Relaxed structures from a DFT study of the reaction PH2C(CH3)3(g) → PHC(CH3)3* + H* (dissociative adsorption) at the two atoms of one dimer (bare As and bare As) on clean GaAs(001)-c(4×4)β

They can include metastable forms and reference structures, such as a clean host or a free molecule. Learned potentials proposed many of the starting structures, and made any amorphous part.

A slab (As38Ga24H12), relaxed in r2SCAN+rVV10 with the first 28 atoms held:
74
Lattice="11.2954 0 0 0 11.2954 0 0 0 30" pbc="T T F"
H 0.589 0.589 6
H 6.237 0.589 6
H 2.235 2.235 6
H 7.882 2.235 6
H 5.058 5.058 6
H 10.706 5.058 6
H 0.589 6.237 6
H 6.237 6.237 6
H 2.235 7.882 6
H 7.882 7.882 6
H 5.058 10.706 6
H 10.706 10.706 6
As 1.412 1.412 6.994
As 7.06 1.412 6.994
As 4.236 4.236 6.994
As 9.883 4.236 6.994
As 1.412 7.06 6.994
As 7.06 7.06 6.994
As 4.236 9.883 6.994
As 9.883 9.883 6.994
Ga 2.824 0 8.406
Ga 8.472 0 8.406
Ga 0 2.824 8.406
Ga 5.648 2.824 8.406
Ga 2.824 5.648 8.406
Ga 8.472 5.648 8.406
Ga 0 8.472 8.406
Ga 5.648 8.472 8.406
As 9.88 1.428 9.82
As 4.218 1.473 9.819
As 1.474 4.218 9.819
As 7.09 4.202 9.814
As 4.201 7.09 9.814
As 9.894 7.109 9.816
As 1.427 9.88 9.82
As 7.109 9.893 9.816
Ga 5.683 0.06 11.181
Ga 5.609 5.61 11.177
Ga 0.06 5.683 11.181
Ga 8.624 8.623 11.247
Ga 0.045 0.045 11.251
Ga 2.892 2.892 11.313
Ga 8.547 2.873 11.251
Ga 2.873 8.547 11.251
As 7.104 7.104 12.391
As 10.018 4.235 12.597
As 4.235 10.018 12.597
As 1.458 1.457 12.665
As 7.103 1.455 12.651
As 1.455 7.103 12.651
As 4.269 4.269 12.801
As 9.984 9.984 12.804
Ga 8.515 5.709 13.74
Ga 5.709 8.515 13.739
Ga 2.862 0.07 14.134
Ga 0.071 2.861 14.134
Ga 8.619 0.263 14.171
Ga 5.602 2.668 14.17
Ga 2.668 5.602 14.17
Ga 0.263 8.618 14.172
As 7.175 4.409 15.277
As 9.808 7.058 15.276
As 4.409 7.175 15.277
As 7.059 9.807 15.276
As 4.2 1.384 15.722
As 10.017 1.557 15.717
As 1.385 4.199 15.721
As 1.558 10.016 15.717
As 6.201 6.201 16.722
As 8.019 8.018 16.732
As 8.909 3.493 16.796
As 10.743 5.322 16.788
As 3.494 8.91 16.796
As 5.324 10.743 16.787

A slab (As38C4Ga24H23P), relaxed in r2SCAN+rVV10 with the first 28 atoms held:
90
Lattice="11.2954 0 0 0 11.2954 0 0 0 30" pbc="T T F"
H 0.589 0.589 6
H 6.237 0.589 6
H 2.235 2.235 6
H 7.882 2.235 6
H 5.058 5.058 6
H 10.706 5.058 6
H 0.589 6.237 6
H 6.237 6.237 6
H 2.235 7.882 6
H 7.882 7.882 6
H 5.058 10.706 6
H 10.706 10.706 6
As 1.412 1.412 6.994
As 7.06 1.412 6.994
As 4.236 4.236 6.994
As 9.883 4.236 6.994
As 1.412 7.06 6.994
As 7.06 7.06 6.994
As 4.236 9.883 6.994
As 9.883 9.883 6.994
Ga 2.824 0 8.406
Ga 8.472 0 8.406
Ga 0 2.824 8.406
Ga 5.648 2.824 8.406
Ga 2.824 5.648 8.406
Ga 8.472 5.648 8.406
Ga 0 8.472 8.406
Ga 5.648 8.472 8.406
As 9.879 1.428 9.82
As 4.218 1.474 9.818
As 1.473 4.22 9.819
As 7.089 4.202 9.815
As 4.201 7.09 9.815
As 9.892 7.11 9.816
As 1.427 9.879 9.82
As 7.111 9.892 9.815
Ga 5.686 0.061 11.175
Ga 5.609 5.61 11.18
Ga 0.06 5.685 11.181
Ga 8.621 8.621 11.249
Ga 0.043 0.044 11.251
Ga 2.893 2.894 11.31
Ga 8.546 2.873 11.253
Ga 2.871 8.545 11.253
As 7.104 7.102 12.397
As 10.017 4.238 12.596
As 4.243 10.016 12.589
As 1.46 1.458 12.66
As 7.1 1.454 12.651
As 1.45 7.105 12.656
As 4.268 4.268 12.804
As 9.983 9.981 12.805
Ga 8.517 5.71 13.747
Ga 5.708 8.514 13.744
Ga 2.871 0.069 14.118
Ga 0.074 2.865 14.126
Ga 8.612 0.255 14.168
Ga 5.603 2.668 14.174
Ga 2.666 5.604 14.172
Ga 0.252 8.614 14.183
As 7.174 4.4 15.274
As 9.805 7.058 15.286
As 4.398 7.175 15.276
As 7.056 9.805 15.285
As 4.195 1.383 15.719
As 10.017 1.557 15.701
As 1.384 4.196 15.723
As 1.561 10.028 15.697
As 6.188 6.192 16.716
As 8.01 8.005 16.737
As 8.912 3.484 16.795
As 10.743 5.319 16.791
As 3.48 8.916 16.793
As 5.315 10.743 16.792
H 0.291 0.229 18.121
H 9.116 10.965 18.159
P 10.923 8.711 18.675
C 0.331 0.039 19.194
C 9.185 10.777 19.234
H 0.89 8.402 19.253
H 1.345 11.012 19.447
H 10.212 7.821 19.526
H 8.418 10.048 19.507
C 10.586 10.297 19.625
H 0.139 0.983 19.713
H 8.957 0.419 19.751
C 10.664 10.08 21.135
H 0.357 9.728 21.435
H 9.925 9.351 21.473
H 10.47 11.024 21.656

A slab (As38C4Ga24H23P), relaxed in r2SCAN+rVV10 with the first 28 atoms held:
90
Lattice="11.2954 0 0 0 11.2954 0 0 0 30" pbc="T T F"
H 0.589 0.589 6
H 6.237 0.589 6
H 2.235 2.235 6
H 7.882 2.235 6
H 5.058 5.058 6
H 10.706 5.058 6
H 0.589 6.237 6
H 6.237 6.237 6
H 2.235 7.882 6
H 7.882 7.882 6
H 5.058 10.706 6
H 10.706 10.706 6
As 1.412 1.412 6.994
As 7.06 1.412 6.994
As 4.236 4.236 6.994
As 9.883 4.236 6.994
As 1.412 7.06 6.994
As 7.06 7.06 6.994
As 4.236 9.883 6.994
As 9.883 9.883 6.994
Ga 2.824 0 8.406
Ga 8.472 0 8.406
Ga 0 2.824 8.406
Ga 5.648 2.824 8.406
Ga 2.824 5.648 8.406
Ga 8.472 5.648 8.406
Ga 0 8.472 8.406
Ga 5.648 8.472 8.406
As 9.879 1.428 9.821
As 4.219 1.473 9.818
As 1.473 4.218 9.819
As 7.09 4.202 9.814
As 4.202 7.089 9.816
As 9.893 7.109 9.816
As 1.427 9.879 9.819
As 7.11 9.892 9.816
Ga 0.043 0.042 11.249
Ga 5.685 0.06 11.178
Ga 5.613 5.61 11.18
Ga 0.059 5.683 11.18
Ga 8.622 8.621 11.249
Ga 2.894 2.893 11.31
Ga 8.546 2.875 11.254
Ga 2.871 8.545 11.251
As 7.108 7.102 12.399
As 10.016 4.24 12.598
As 4.238 10.016 12.591
As 1.458 1.456 12.657
As 7.101 1.455 12.652
As 1.452 7.101 12.653
As 4.271 4.268 12.801
As 9.982 9.981 12.804
Ga 5.707 8.514 13.741
Ga 8.52 5.712 13.757
Ga 2.869 0.074 14.122
Ga 0.073 2.86 14.123
Ga 8.612 0.257 14.171
Ga 5.603 2.669 14.174
Ga 2.669 5.6 14.168
Ga 0.253 8.611 14.173
As 7.175 4.403 15.282
As 9.808 7.056 15.306
As 4.404 7.175 15.278
As 7.055 9.805 15.278
As 4.195 1.385 15.721
As 10.021 1.555 15.704
As 1.391 4.187 15.712
As 1.557 10.023 15.696
As 6.192 6.195 16.725
As 8.915 3.48 16.799
As 10.756 5.303 16.797
As 8.008 8.021 16.752
As 3.482 8.91 16.794
As 5.316 10.739 16.785
H 0.245 8.438 17.883
H 10.111 10.745 18.062
H 1.279 10.618 18.703
P 10.883 8.107 19.102
C 9.872 10.659 19.125
H 8.872 10.23 19.223
H 9.847 0.377 19.537
H 0.773 7.59 19.696
C 0.995 10.484 19.749
C 10.919 9.822 19.866
H 0.973 0.177 20.22
H 1.769 9.891 20.242
C 10.528 9.674 21.338
H 9.551 9.196 21.447
H 10.474 10.661 21.807
H 11.263 9.081 21.887

A slab (As38C4Ga24H23P), relaxed in r2SCAN+rVV10 with the first 28 atoms held:
90
Lattice="11.2954 0 0 0 11.2954 0 0 0 30" pbc="T T F"
H 0.589 0.589 6
H 6.237 0.589 6
H 2.235 2.235 6
H 7.882 2.235 6
H 5.058 5.058 6
H 10.706 5.058 6
H 0.589 6.237 6
H 6.237 6.237 6
H 2.235 7.882 6
H 7.882 7.882 6
H 5.058 10.706 6
H 10.706 10.706 6
As 1.412 1.412 6.994
As 7.06 1.412 6.994
As 4.236 4.236 6.994
As 9.883 4.236 6.994
As 1.412 7.06 6.994
As 7.06 7.06 6.994
As 4.236 9.883 6.994
As 9.883 9.883 6.994
Ga 2.824 0 8.406
Ga 8.472 0 8.406
Ga 0 2.824 8.406
Ga 5.648 2.824 8.406
Ga 2.824 5.648 8.406
Ga 8.472 5.648 8.406
Ga 0 8.472 8.406
Ga 5.648 8.472 8.406
As 9.878 1.426 9.815
As 4.219 1.473 9.822
As 1.474 4.219 9.817
As 7.089 4.203 9.816
As 4.202 7.092 9.811
As 9.893 7.11 9.819
As 1.429 9.879 9.822
As 7.109 9.894 9.816
Ga 0.04 0.044 11.247
Ga 5.684 0.058 11.185
Ga 8.547 2.869 11.248
Ga 5.609 5.616 11.176
Ga 0.063 5.682 11.181
Ga 8.62 8.624 11.25
Ga 2.892 2.896 11.312
Ga 2.879 8.547 11.252
As 7.098 7.109 12.399
As 10.02 4.229 12.59
As 4.242 10.012 12.604
As 1.452 1.459 12.656
As 7.104 1.455 12.654
As 1.462 7.101 12.65
As 4.268 4.278 12.799
As 9.981 9.986 12.804
Ga 8.517 5.703 13.727
Ga 5.71 8.513 13.767
Ga 2.855 0.073 14.121
Ga 0.07 2.859 14.131
Ga 8.616 0.261 14.177
Ga 5.603 2.681 14.162
Ga 2.673 5.607 14.18
Ga 0.262 8.614 14.163
As 7.172 4.418 15.275
As 9.812 7.057 15.252
As 4.41 7.18 15.317
As 7.062 9.808 15.306
As 4.188 1.399 15.695
As 10.014 1.557 15.722
As 1.384 4.195 15.722
As 1.552 10.021 15.705
As 6.219 6.202 16.747
As 8.046 8.008 16.741
As 8.907 3.499 16.79
As 10.74 5.328 16.773
As 3.481 8.935 16.814
As 5.303 10.773 16.78
H 7.695 10.888 18.83
P 6.095 8.482 19.414
H 5.314 0.006 19.686
H 8.76 9.758 19.679
H 6.968 7.446 19.842
C 7.956 10.486 19.812
H 5.009 8.061 20.228
H 8.345 0.013 20.42
C 6.74 9.866 20.509
C 5.632 10.911 20.655
H 6.004 0.457 21.247
H 4.759 10.499 21.165
H 7.941 8.602 21.813
C 7.139 9.338 21.886
H 6.293 8.873 22.396
H 7.496 10.165 22.508

A slab (As38C4Ga24H23P), relaxed in r2SCAN+rVV10 with the first 28 atoms held:
90
Lattice="11.2954 0 0 0 11.2954 0 0 0 30" pbc="T T F"
H 0.589 0.589 6
H 6.237 0.589 6
H 2.235 2.235 6
H 7.882 2.235 6
H 5.058 5.058 6
H 10.706 5.058 6
H 0.589 6.237 6
H 6.237 6.237 6
H 2.235 7.882 6
H 7.882 7.882 6
H 5.058 10.706 6
H 10.706 10.706 6
As 1.412 1.412 6.994
As 7.06 1.412 6.994
As 4.236 4.236 6.994
As 9.883 4.236 6.994
As 1.412 7.06 6.994
As 7.06 7.06 6.994
As 4.236 9.883 6.994
As 9.883 9.883 6.994
Ga 2.824 0 8.406
Ga 8.472 0 8.406
Ga 0 2.824 8.406
Ga 5.648 2.824 8.406
Ga 2.824 5.648 8.406
Ga 8.472 5.648 8.406
Ga 0 8.472 8.406
Ga 5.648 8.472 8.406
As 9.879 1.435 9.822
As 4.222 1.463 9.824
As 1.463 4.222 9.822
As 7.086 4.211 9.814
As 4.208 7.088 9.81
As 9.881 7.115 9.81
As 1.438 9.88 9.828
As 7.116 9.881 9.807
Ga 0.042 0.046 11.248
Ga 5.687 0.026 11.173
Ga 8.547 2.891 11.249
Ga 5.602 5.61 11.188
Ga 0.026 5.681 11.175
Ga 2.893 2.896 11.304
Ga 2.901 8.547 11.254
Ga 8.626 8.628 11.257
As 7.101 7.111 12.401
As 7.107 1.438 12.602
As 9.977 4.268 12.633
As 1.439 7.107 12.597
As 4.292 9.971 12.636
As 1.458 1.463 12.654
As 4.263 4.267 12.807
As 9.985 9.992 12.814
Ga 8.469 5.746 13.809
Ga 5.778 8.489 13.848
Ga 2.886 0.069 14.091
Ga 5.626 2.634 14.123
Ga 0.077 2.884 14.119
Ga 2.63 5.631 14.126
Ga 0.283 8.606 14.146
Ga 8.6 0.283 14.16
As 7.121 4.332 15.269
As 4.327 7.131 15.266
As 9.866 7.092 15.273
As 7.121 9.875 15.348
As 4.199 1.393 15.684
As 10.009 1.592 15.692
As 1.386 4.221 15.708
As 1.584 10.027 15.665
H 4.57 4.58 16.696
As 8.899 3.502 16.79
As 10.747 5.337 16.783
As 5.65 5.661 16.784
As 8.298 8.222 16.828
As 3.47 8.906 16.779
As 5.288 10.762 16.783
H 10.107 10.463 17.038
P 10.102 9.297 17.85
H 8.225 0.32 18.382
H 7.291 10.193 18.87
H 10.658 0.555 19.14
C 8.106 10.859 19.163
C 9.397 10.088 19.4
C 10.5 11.048 19.865
H 0.155 10.531 20.017
H 7.796 0.073 20.081
H 8.415 8.277 20.113
C 9.18 8.986 20.438
H 10.1 8.43 20.628
H 10.207 0.207 20.816
H 8.847 9.428 21.381

A slab (As38C4Ga24H23P), relaxed in r2SCAN+rVV10 with the first 28 atoms held:
90
Lattice="11.2954 0 0 0 11.2954 0 0 0 30" pbc="T T F"
H 0.589 0.589 6
H 6.237 0.589 6
H 2.235 2.235 6
H 7.882 2.235 6
H 5.058 5.058 6
H 10.706 5.058 6
H 0.589 6.237 6
H 6.237 6.237 6
H 2.235 7.882 6
H 7.882 7.882 6
H 5.058 10.706 6
H 10.706 10.706 6
As 1.412 1.412 6.994
As 7.06 1.412 6.994
As 4.236 4.236 6.994
As 9.883 4.236 6.994
As 1.412 7.06 6.994
As 7.06 7.06 6.994
As 4.236 9.883 6.994
As 9.883 9.883 6.994
Ga 2.824 0 8.406
Ga 8.472 0 8.406
Ga 0 2.824 8.406
Ga 5.648 2.824 8.406
Ga 2.824 5.648 8.406
Ga 8.472 5.648 8.406
Ga 0 8.472 8.406
Ga 5.648 8.472 8.406
As 9.877 1.439 9.825
As 4.219 1.467 9.821
As 1.463 4.22 9.827
As 7.083 4.213 9.806
As 4.213 7.085 9.808
As 9.886 7.112 9.811
As 1.439 9.876 9.823
As 7.113 9.884 9.816
Ga 0.044 0.041 11.242
Ga 5.683 0.043 11.178
Ga 8.544 2.908 11.244
Ga 5.607 5.606 11.188
Ga 0.033 5.683 11.184
Ga 2.909 8.549 11.246
Ga 2.894 2.891 11.31
Ga 8.63 8.624 11.256
As 7.109 7.099 12.4
As 7.098 1.472 12.601
As 9.963 4.283 12.638
As 1.471 7.099 12.597
As 4.277 9.988 12.634
As 1.457 1.452 12.654
As 4.268 4.261 12.812
As 9.99 9.986 12.808
Ga 8.445 5.734 13.848
Ga 5.755 8.478 13.808
Ga 2.855 0.049 14.12
Ga 8.593 0.294 14.124
Ga 0.047 2.863 14.093
Ga 2.645 5.613 14.145
Ga 0.297 8.589 14.127
Ga 5.618 2.644 14.158
As 7.11 4.339 15.345
As 4.348 7.142 15.269
As 9.886 7.104 15.267
As 7.113 9.883 15.27
As 4.206 1.35 15.699
As 10.015 1.548 15.679
As 1.357 4.189 15.672
As 1.555 9.994 15.702
H 9.658 9.648 16.713
As 8.944 3.476 16.79
As 10.764 5.328 16.771
As 5.933 6.008 16.808
As 8.576 8.567 16.802
As 3.489 8.894 16.79
As 5.333 10.733 16.782
H 4.115 3.773 17.08
P 4.138 4.955 17.867
H 5.925 2.579 18.426
H 6.939 3.973 18.827
C 6.106 3.357 19.173
H 3.498 2.496 19.27
C 4.86 4.195 19.425
C 3.732 3.306 19.964
H 5.953 5.979 20.035
H 6.425 2.868 20.1
H 2.818 3.877 20.146
C 5.163 5.323 20.411
H 4.279 5.933 20.606
H 4.046 2.859 20.913
H 5.503 4.902 21.361

A slab (As38C4Ga24H23P), relaxed in r2SCAN+rVV10 with the first 28 atoms held:
90
Lattice="11.2954 0 0 0 11.2954 0 0 0 30" pbc="T T F"
H 0.589 0.589 6
H 6.237 0.589 6
H 2.235 2.235 6
H 7.882 2.235 6
H 5.058 5.058 6
H 10.706 5.058 6
H 0.589 6.237 6
H 6.237 6.237 6
H 2.235 7.882 6
H 7.882 7.882 6
H 5.058 10.706 6
H 10.706 10.706 6
As 1.412 1.412 6.994
As 7.06 1.412 6.994
As 4.236 4.236 6.994
As 9.883 4.236 6.994
As 1.412 7.06 6.994
As 7.06 7.06 6.994
As 4.236 9.883 6.994
As 9.883 9.883 6.994
Ga 2.824 0 8.406
Ga 8.472 0 8.406
Ga 0 2.824 8.406
Ga 5.648 2.824 8.406
Ga 2.824 5.648 8.406
Ga 8.472 5.648 8.406
Ga 0 8.472 8.406
Ga 5.648 8.472 8.406
As 9.881 1.436 9.825
As 4.221 1.464 9.824
As 1.463 4.222 9.825
As 7.088 4.207 9.811
As 4.209 7.087 9.812
As 9.881 7.116 9.808
As 1.435 9.881 9.823
As 7.114 9.882 9.81
Ga 5.682 0.026 11.176
Ga 5.605 5.602 11.184
Ga 0.026 5.686 11.174
Ga 2.892 8.548 11.248
Ga 0.048 0.047 11.251
Ga 2.893 2.892 11.308
Ga 8.548 2.895 11.251
Ga 8.629 8.63 11.256
As 7.108 7.103 12.391
As 7.111 1.437 12.601
As 9.975 4.279 12.632
As 1.437 7.112 12.602
As 4.266 9.979 12.634
As 1.463 1.461 12.666
As 4.264 4.264 12.809
As 9.994 9.99 12.814
Ga 8.481 5.762 13.822
Ga 5.746 8.47 13.804
Ga 2.878 0.069 14.128
Ga 5.63 2.63 14.125
Ga 0.067 2.886 14.112
Ga 2.629 5.63 14.123
Ga 8.619 0.288 14.153
Ga 0.29 8.614 14.161
As 7.125 4.333 15.262
As 4.331 7.123 15.265
As 9.871 7.114 15.296
As 7.098 9.864 15.268
As 4.226 1.382 15.708
As 10.021 1.589 15.695
As 1.385 4.218 15.7
As 1.583 10.014 15.713
H 4.57 4.568 16.683
As 8.898 3.494 16.779
As 10.747 5.322 16.778
As 5.651 5.649 16.78
As 8.211 8.231 16.781
As 3.506 8.898 16.786
As 5.34 10.743 16.78
P 9.56 9.924 17.674
H 8.392 10.626 18.096
H 11.155 7.561 18.63
H 0.829 9.038 18.714
C 0.043 8.468 19.212
C 10.066 9.298 19.38
H 8.771 7.557 19.583
H 11.125 11.192 19.656
C 8.99 8.493 20.101
H 0.416 8.158 20.193
H 8.059 9.056 20.192
C 10.383 10.575 20.168
H 9.487 11.178 20.329
H 9.335 8.24 21.109
H 10.789 10.303 21.147
